Relaxed structures: Pmc21 InGaN2(010) [wurtzite (10-10)] on Pbam Ca2SnO4(010)

2 cells of InGaN2(010) on 2 of Ca2SnO4(010), with [101] along [001]; the film is strained by +4.3% and −1.1% in the plane and −0.8% along its normal. The learned potential PET-MAD placed the film on the substrate, for up to three pairs of terminations. DFT then relaxed up to 6 Å on each side of the interface, with the rest of the substrate held and the rest of the film rigid, and the same atoms of each slab alone.

The interface (16 Ca, 16 Ga, 16 In, 32 N, 32 O and 8 Sn atoms), relaxed in r2SCAN+rVV10:
120
Lattice="-6.5358 0 0 -3.2679 -5.7479 0 0 0 53.76" pbc="T T F"
O -8.17 -5.042 6.57
O -4.902 -5.042 6.57
Ca -6.535 -3.573 6.572
Ca -3.267 -3.573 6.572
O -4.902 -2.159 7.549
O -1.634 -2.159 7.549
Ca -6.535 -0.454 7.698
Ca -3.267 -0.454 7.698
O -6.537 -4.192 9.018
O -3.269 -4.192 9.018
Sn -8.17 -2.888 9.454
Sn -4.902 -2.888 9.454
O -6.536 -1.583 9.928
O -3.268 -1.583 9.928
Ca -6.536 -5.345 11.211
Ca -3.268 -5.345 11.211
O -8.17 -3.66 11.323
O -4.902 -3.66 11.323
O -4.902 -0.786 12.422
O -1.634 -0.786 12.422
Ca -6.536 -2.471 12.534
Ca -3.268 -2.471 12.534
O -6.536 -4.443 13.817
O -3.268 -4.443 13.817
Sn -4.902 0 14.292
Sn -1.634 0 14.292
O -6.536 -1.305 14.768
O -3.268 -1.305 14.768
Ca -6.536 -3.277 16.051
Ca -3.268 -3.277 16.051
O -8.17 -4.962 16.163
O -4.902 -4.962 16.163
O -4.902 -2.088 17.262
O -1.634 -2.088 17.262
Ca -6.536 -0.403 17.374
Ca -3.268 -0.403 17.374
O -6.536 -4.179 18.657
O -3.268 -4.179 18.657
Sn -4.902 -2.874 19.133
Sn -1.634 -2.874 19.133
O -6.556 -1.563 19.569
O -3.25 -1.576 19.562
Ca -6.498 -5.368 20.76
Ca -3.308 -5.325 20.854
O -8.146 -3.653 21.027
O -4.928 -3.64 21.004
O -4.878 -0.731 21.852
O -1.639 -0.785 22.189
Ca -6.513 -2.465 22.289
Ca -3.28 -2.453 22.301
O -3.344 -4.501 23.328
Sn -8.187 -5.568 23.63
O -6.633 -4.243 23.894
Sn -1.533 -0.088 24.109
O -6.227 -1.236 24.34
O -3.457 -1.087 24.251
In -4.746 -1.784 26.088
N -4.823 -5.565 26.157
In -6.683 -4.382 26.21
N -2.937 -2.89 26.233
Ga -3.33 -4.548 27.037
Ga -1.719 -1.659 27.035
N -8.17 -5.6 27.081
N -6.473 -2.55 27.17
N -4.084 -4.126 28.817
N -2.432 -1.207 28.812
Ga -5.766 -3.081 28.922
Ga -4.142 -0.22 28.889
N -7.146 -4.213 29.781
In -2.514 -3.091 29.841
N -5.491 -1.335 29.802
In -0.862 -0.229 29.871
N -4.681 -5.655 31.926
In -6.585 -4.529 31.865
N -3.048 -2.781 31.926
In -4.952 -1.655 31.865
Ga -3.33 -4.528 32.83
Ga -1.696 -1.654 32.83
N -8.151 -5.537 32.926
N -6.517 -2.663 32.926
N -4.067 -4.1 34.592
N -2.433 -1.226 34.592
Ga -5.78 -3.09 34.688
Ga -4.146 -0.216 34.688
N -7.132 -4.217 35.592
N -5.498 -1.343 35.592
In -2.5 -3.092 35.653
In -0.866 -0.218 35.653
N -4.681 -5.655 37.726
In -6.585 -4.529 37.665
N -3.048 -2.781 37.726
In -4.952 -1.655 37.665
Ga -3.33 -4.528 38.63
Ga -1.696 -1.654 38.63
N -8.151 -5.537 38.727
N -6.517 -2.663 38.727
N -4.067 -4.1 40.392
N -2.433 -1.226 40.392
Ga -5.78 -3.09 40.489
Ga -4.146 -0.216 40.489
N -7.132 -4.217 41.392
N -5.498 -1.343 41.392
In -2.5 -3.092 41.454
In -0.866 -0.218 41.454
N -4.695 -5.648 43.52
In -6.601 -4.516 43.479
N -3.061 -2.774 43.52
In -4.967 -1.643 43.479
Ga -3.316 -4.533 44.36
Ga -1.682 -1.659 44.36
N -8.155 -5.531 44.533
N -6.521 -2.657 44.533
N -4.05 -4.106 46.19
N -2.416 -1.232 46.19
Ga -5.76 -3.094 46.385
Ga -4.126 -0.22 46.385
In -2.291 -3.207 46.946
In -0.657 -0.333 46.946
N -7.079 -4.244 47.19
N -5.445 -1.37 47.19

The strained slab of Pmc21 InGaN2(010) [wurtzite (10-10)] alone (16 Ga, 16 In and 32 N atoms), relaxed in r2SCAN+rVV10:
64
Lattice="-6.5358 0 0 -3.2679 -5.7479 0 0 0 34.56" pbc="T T F"
N -4.641 -5.678 6.762
N -3.007 -2.804 6.762
In -6.399 -4.632 6.965
In -4.765 -1.758 6.965
Ga -3.322 -4.528 7.557
Ga -1.688 -1.654 7.557
N -8.145 -5.54 7.746
N -6.511 -2.666 7.746
N -4.074 -4.095 9.413
N -2.439 -1.221 9.413
Ga -5.771 -3.094 9.567
Ga -4.137 -0.22 9.567
N -7.151 -4.209 10.418
N -5.517 -1.335 10.418
In -2.519 -3.08 10.458
In -0.885 -0.206 10.458
N -4.685 -5.653 12.547
In -6.589 -4.527 12.486
N -3.051 -2.779 12.547
In -4.955 -1.653 12.486
N -8.155 -5.535 13.548
Ga -3.334 -4.526 13.451
N -6.521 -2.661 13.548
Ga -1.7 -1.652 13.451
N -4.071 -4.098 15.213
N -2.437 -1.224 15.213
Ga -5.784 -3.088 15.31
Ga -4.15 -0.214 15.31
N -7.136 -4.215 16.214
N -5.502 -1.341 16.214
In -2.504 -3.09 16.275
In -0.87 -0.216 16.275
N -4.685 -5.653 18.347
In -6.589 -4.527 18.286
N -3.051 -2.779 18.347
In -4.955 -1.653 18.286
N -8.155 -5.535 19.348
Ga -3.334 -4.526 19.252
N -6.521 -2.661 19.348
Ga -1.7 -1.652 19.252
N -4.071 -4.098 21.013
N -2.437 -1.224 21.013
Ga -5.784 -3.088 21.11
Ga -4.15 -0.214 21.11
N -7.136 -4.215 22.014
N -5.502 -1.341 22.014
In -2.504 -3.09 22.075
In -0.87 -0.216 22.075
N -4.699 -5.646 24.142
In -6.605 -4.514 24.101
N -3.065 -2.772 24.142
In -4.971 -1.64 24.101
Ga -3.32 -4.531 24.982
Ga -1.686 -1.657 24.982
N -8.159 -5.529 25.154
N -6.525 -2.655 25.154
N -4.054 -4.103 26.811
N -2.42 -1.23 26.811
Ga -5.764 -3.092 27.006
Ga -4.13 -0.218 27.006
In -2.295 -3.205 27.567
In -0.661 -0.331 27.567
N -7.083 -4.242 27.811
N -5.449 -1.368 27.811

The interface (16 Ca, 16 Ga, 16 In, 32 N, 32 O and 8 Sn atoms), relaxed in r2SCAN+rVV10:
120
Lattice="-6.5358 0 0 -3.2679 -5.7479 0 0 0 56" pbc="T T F"
O -8.17 -5.042 7.558
O -4.902 -5.042 7.558
Ca -6.535 -3.573 7.561
Ca -3.267 -3.573 7.561
O -4.902 -2.159 8.537
O -1.634 -2.159 8.537
Ca -6.535 -0.454 8.686
Ca -3.267 -0.454 8.686
O -6.537 -4.192 10.006
O -3.269 -4.192 10.006
Sn -8.17 -2.888 10.442
Sn -4.902 -2.888 10.442
O -6.536 -1.583 10.916
O -3.268 -1.583 10.916
Ca -6.536 -5.345 12.199
Ca -3.268 -5.345 12.199
O -8.17 -3.66 12.311
O -4.902 -3.66 12.311
O -4.902 -0.786 13.41
O -1.634 -0.786 13.41
Ca -6.536 -2.471 13.522
Ca -3.268 -2.471 13.522
O -6.536 -4.443 14.805
O -3.268 -4.443 14.805
Sn -4.902 0 15.281
Sn -1.634 0 15.281
O -6.536 -1.305 15.756
O -3.268 -1.305 15.756
Ca -6.536 -3.277 17.039
Ca -3.268 -3.277 17.039
O -8.17 -4.962 17.151
O -4.902 -4.962 17.151
O -4.902 -2.088 18.25
O -1.634 -2.088 18.25
Ca -6.536 -0.403 18.362
Ca -3.268 -0.403 18.362
O -6.536 -4.179 19.645
O -3.268 -4.179 19.645
Sn -4.902 -2.874 20.121
Sn -1.634 -2.874 20.121
O -6.522 -1.57 20.574
O -3.281 -1.569 20.554
Ca -6.559 -5.359 21.788
Ca -3.245 -5.332 21.834
O -8.164 -3.65 21.993
O -4.906 -3.655 22.003
O -1.646 -0.783 22.895
O -4.895 -0.776 23.137
Ca -6.538 -2.459 23.217
Ca -3.264 -2.479 23.304
O -3.26 -4.527 24.381
O -6.513 -4.354 24.551
Sn -4.923 -5.671 24.687
Sn -8.121 -5.678 24.986
O -3.141 -1.126 25.318
O -6.766 -1.276 25.354
N -5.069 -0.034 27.082
Ga -6.659 -1.121 27.22
N -3.493 -3.088 27.3
Ga -5.043 -3.932 27.53
In -3.446 -1.131 27.879
N -1.589 -0.046 27.979
In -8.377 -3.963 28.133
N -6.521 -2.857 28.074
In -4.265 -5.431 30.118
N -3.978 -1.379 30.108
N -8.914 -4.315 30.2
In -5.852 -2.496 30.154
Ga -7.543 -5.427 31.05
Ga -2.671 -2.544 31.035
N -5.832 -4.402 31.142
N -0.945 -1.545 31.155
N -3.387 -2.971 32.814
N -5.021 -0.098 32.814
Ga -5.101 -3.981 32.911
Ga -6.735 -1.107 32.911
N -4.819 -5.729 33.815
N -6.453 -2.855 33.815
In -8.357 -3.98 33.876
In -3.455 -1.106 33.876
In -4.272 -5.417 35.887
N -8.904 -4.29 35.948
In -5.906 -2.543 35.887
N -4.002 -1.417 35.948
Ga -7.553 -5.418 36.853
N -5.838 -4.408 36.949
Ga -2.651 -2.544 36.853
N -0.936 -1.534 36.949
N -3.387 -2.971 38.614
N -5.021 -0.098 38.614
Ga -5.101 -3.981 38.711
Ga -6.735 -1.107 38.711
N -4.819 -5.729 39.615
N -6.453 -2.855 39.615
In -8.357 -3.98 39.676
In -3.455 -1.106 39.676
In -4.272 -5.417 41.688
N -8.904 -4.29 41.748
In -5.906 -2.543 41.688
N -4.002 -1.417 41.748
Ga -7.553 -5.418 42.653
N -5.838 -4.408 42.749
Ga -2.651 -2.544 42.653
N -0.936 -1.534 42.749
N -3.392 -2.972 44.42
N -5.025 -0.098 44.42
Ga -5.11 -3.988 44.523
Ga -6.744 -1.114 44.523
N -4.807 -5.72 45.415
In -8.33 -3.962 45.426
N -6.441 -2.846 45.415
In -3.428 -1.088 45.426
In -4.296 -5.436 47.566
N -8.958 -4.312 47.576
In -5.93 -2.562 47.566
N -4.057 -1.438 47.576
Ga -7.414 -5.332 48.122
Ga -2.512 -2.458 48.122
N -5.879 -4.436 48.443
N -0.978 -1.562 48.443

The strained slab of Pmc21 InGaN2(010) [wurtzite (10-10)] alone (16 Ga, 16 In and 32 N atoms), relaxed in r2SCAN+rVV10:
64
Lattice="-6.5358 0 0 -3.2679 -5.7479 0 0 0 34.56" pbc="T T F"
N -3.414 -2.991 6.61
N -5.048 -0.117 6.61
Ga -4.943 -3.886 6.953
Ga -6.577 -1.012 6.953
N -4.862 -5.743 7.495
In -8.364 -3.989 7.492
N -6.496 -2.869 7.495
In -3.462 -1.115 7.492
In -4.238 -5.397 9.638
In -5.872 -2.523 9.638
N -8.89 -4.284 9.651
N -3.988 -1.409 9.651
Ga -7.556 -5.423 10.537
Ga -2.654 -2.549 10.537
N -5.836 -4.408 10.645
N -0.934 -1.534 10.645
N -3.381 -2.969 12.312
N -5.015 -0.095 12.312
Ga -5.095 -3.979 12.409
Ga -6.729 -1.105 12.409
N -4.813 -5.726 13.313
N -6.446 -2.852 13.313
In -8.351 -3.977 13.374
In -3.449 -1.103 13.374
In -4.266 -5.414 15.386
N -8.898 -4.288 15.447
In -5.9 -2.54 15.386
N -3.996 -1.414 15.447
Ga -7.547 -5.415 16.351
N -5.832 -4.405 16.447
Ga -2.645 -2.541 16.351
N -0.93 -1.531 16.447
N -3.381 -2.969 18.113
N -5.015 -0.095 18.113
Ga -5.095 -3.979 18.209
Ga -6.729 -1.105 18.209
N -4.813 -5.726 19.113
N -6.446 -2.852 19.113
In -8.351 -3.977 19.174
In -3.449 -1.103 19.174
In -4.266 -5.414 21.186
N -8.898 -4.288 21.247
In -5.9 -2.54 21.186
N -3.996 -1.414 21.247
Ga -7.547 -5.415 22.151
N -5.832 -4.405 22.247
Ga -2.645 -2.541 22.151
N -0.93 -1.531 22.247
N -3.385 -2.969 23.918
N -5.019 -0.095 23.918
Ga -5.104 -3.985 24.021
Ga -6.738 -1.111 24.021
N -4.801 -5.718 24.913
In -8.324 -3.959 24.924
N -6.435 -2.844 24.913
In -3.422 -1.085 24.924
In -4.29 -5.433 27.065
N -8.952 -4.309 27.075
In -5.924 -2.559 27.065
N -4.05 -1.435 27.075
Ga -7.408 -5.329 27.621
Ga -2.506 -2.455 27.621
N -5.873 -4.433 27.942
N -0.972 -1.559 27.942

The interface (16 Ca, 16 Ga, 16 In, 32 N, 32 O and 8 Sn atoms), relaxed in r2SCAN+rVV10:
120
Lattice="-6.5358 0 0 -3.2679 -5.7479 0 0 0 56" pbc="T T F"
O -6.536 -4.664 7.338
O -3.268 -4.664 7.338
Sn -4.903 -0.036 7.95
Sn -1.635 -0.036 7.95
O -6.536 -1.327 8.317
O -3.268 -1.327 8.317
Ca -6.536 -3.281 9.52
Ca -3.268 -3.281 9.52
O -8.171 -4.953 9.774
O -4.904 -4.953 9.774
O -4.904 -2.093 10.786
O -1.636 -2.093 10.786
Ca -6.537 -0.406 10.972
Ca -3.269 -0.406 10.972
O -6.536 -4.179 12.218
O -3.268 -4.179 12.218
Sn -4.902 -2.874 12.66
Sn -1.634 -2.874 12.66
O -6.536 -1.569 13.135
O -3.268 -1.569 13.135
Ca -6.536 -5.345 14.418
Ca -3.268 -5.345 14.418
O -8.17 -3.66 14.53
O -4.902 -3.66 14.53
O -4.902 -0.786 15.629
O -1.634 -0.786 15.629
Ca -6.536 -2.471 15.741
Ca -3.268 -2.471 15.741
O -6.536 -4.443 17.025
O -3.268 -4.443 17.025
Sn -4.902 0 17.5
Sn -1.634 0 17.5
O -6.536 -1.305 17.975
O -3.268 -1.305 17.975
Ca -6.536 -3.277 19.259
Ca -3.268 -3.277 19.259
O -8.17 -4.962 19.37
O -4.902 -4.962 19.37
O -1.632 -2.094 20.444
O -4.908 -2.084 20.46
Ca -6.541 -0.397 20.599
Ca -3.266 -0.406 20.558
O -6.538 -4.161 21.842
O -3.27 -4.176 21.879
Sn -4.898 -2.862 22.323
Sn -1.641 -2.874 22.318
O -3.247 -1.571 22.751
O -6.57 -1.548 22.803
Ca -6.545 -5.351 24.015
Ca -3.228 -5.241 24.226
O -8.16 -3.573 24.238
O -4.928 -3.644 24.2
O -4.853 -0.716 25.031
Ca -6.48 -2.208 25.131
Ca -3.394 -2.34 25.368
O -1.759 -0.738 25.481
N -3.242 -5.029 27.22
Ga -1.556 -0.301 27.282
N -4.971 -2.43 27.361
Ga -6.497 -3.316 27.879
In -5.001 -0.433 28.053
N -6.343 -5.166 28.221
N -1.463 -2.176 28.201
In -3.336 -3.337 28.413
In -7.4 -1.843 30.339
N -5.508 -0.748 30.307
In -5.806 -4.82 30.357
N -3.933 -3.664 30.443
Ga -9.083 -4.793 31.267
N -7.375 -3.756 31.349
Ga -4.22 -1.899 31.264
N -2.481 -0.924 31.381
N -3.296 -5.208 33.034
N -4.93 -2.334 33.034
Ga -6.643 -3.344 33.131
Ga -1.742 -0.47 33.131
N -6.361 -5.092 34.035
N -1.459 -2.218 34.035
In -3.363 -3.343 34.096
In -4.997 -0.469 34.096
In -5.815 -4.779 36.108
In -7.449 -1.905 36.108
N -3.911 -3.653 36.168
N -5.545 -0.779 36.168
Ga -9.096 -4.78 37.073
Ga -4.194 -1.907 37.073
N -7.38 -3.771 37.169
N -2.478 -0.897 37.169
N -3.296 -5.208 38.834
N -4.93 -2.334 38.834
Ga -6.643 -3.344 38.931
Ga -1.742 -0.47 38.931
N -6.361 -5.092 39.835
N -1.459 -2.218 39.835
In -3.363 -3.343 39.896
In -4.997 -0.469 39.896
In -5.815 -4.779 41.908
In -7.449 -1.905 41.908
N -3.911 -3.653 41.969
N -5.545 -0.779 41.969
Ga -9.096 -4.78 42.873
Ga -4.194 -1.907 42.873
N -7.38 -3.771 42.969
N -2.478 -0.897 42.969
N -3.3 -5.209 44.64
N -4.934 -2.335 44.64
Ga -6.652 -3.351 44.743
Ga -1.751 -0.477 44.743
N -6.35 -5.083 45.635
In -3.337 -3.325 45.646
N -1.448 -2.209 45.635
In -4.971 -0.451 45.646
In -5.838 -4.799 47.786
N -3.965 -3.675 47.796
In -7.472 -1.925 47.786
N -5.599 -0.801 47.796
Ga -8.956 -4.695 48.342
Ga -4.054 -1.821 48.342
N -7.422 -3.799 48.663
N -2.52 -0.925 48.663
